Relaxed surfaces of BaAl10Ni9 (P3m1)

Miller indices refer to the conventional cell with roughly a = 4.0 Å, c = 19.9 Å. A slab's termination, or an adsorbate's site, needn't be the most stable one. Unless it was free, the lattice is the bulk crystal's, which may come from another functional.

A (0001) slab (10 Al, 1 Ba and 9 Ni atoms), relaxed in r2SCAN with the first 10 atoms held:
20
Lattice="4.0532 0 0 -2.0266 3.5102 0 0 0 33.0588" pbc="T T F"
Ni 0 2.34 12.818
Al 2.027 1.17 13.625
Ni 0 0 14.442
Al 0 2.34 15.282
Ni 2.027 1.17 16.117
Al 0 0 16.928
Ni 0 2.34 17.755
Al 2.027 1.17 18.589
Ni 0 0 19.397
Al 0 2.34 20.23
Ba 0 0 8.069
Al 0 2.34 10.386
Ni 2.027 1.17 11.204
Al 0 0 11.922
Ni 2.027 1.17 21.079
Al 0 0 21.875
Ni 0 2.34 22.702
Al 2.027 1.17 23.617
Ni 0 0 24.29
Al 0 2.34 25.132

A (0001) slab (20 Al, 2 Ba and 18 Ni atoms), relaxed in r2SCAN with the first 26 atoms held:
40
Lattice="4.0532 0 0 0 7.0204 0 0 0 35.7472" pbc="T T F"
Ni 0 2.34 12.818
Ni 2.027 5.85 12.818
Al 2.027 1.17 13.625
Al 0 4.68 13.625
Ni 0 0 14.442
Ni 2.027 3.51 14.442
Al 0 2.34 15.282
Al 2.027 5.85 15.282
Ni 2.027 1.17 16.117
Ni 0 4.68 16.117
Al 0 0 16.928
Al 2.027 3.51 16.928
Ni 0 2.34 17.755
Ni 2.027 5.85 17.755
Al 2.027 1.17 18.589
Al 0 4.68 18.589
Ni 0 0 19.397
Ni 2.027 3.51 19.397
Al 0 2.34 20.23
Al 2.027 5.85 20.23
Ni 2.027 1.17 21.084
Ni 0 4.68 21.084
Al 0 0 21.872
Al 2.027 3.51 21.872
Ni 0 2.34 22.702
Ni 2.027 5.85 22.702
Ba 0 6.927 8.188
Al 0 2.455 10.376
Al 2.027 5.721 10.387
Ni 2.027 1.177 11.116
Ni 0 4.693 11.261
Al 0 0.023 11.897
Al 2.027 3.49 11.951
Al 2.027 1.179 23.6
Al 0 4.669 23.624
Ni 2.027 3.529 24.306
Ni 0 7.002 24.261
Al 0 2.282 25.13
Al 2.027 5.888 25.147
Ba 2.027 3.234 27.52
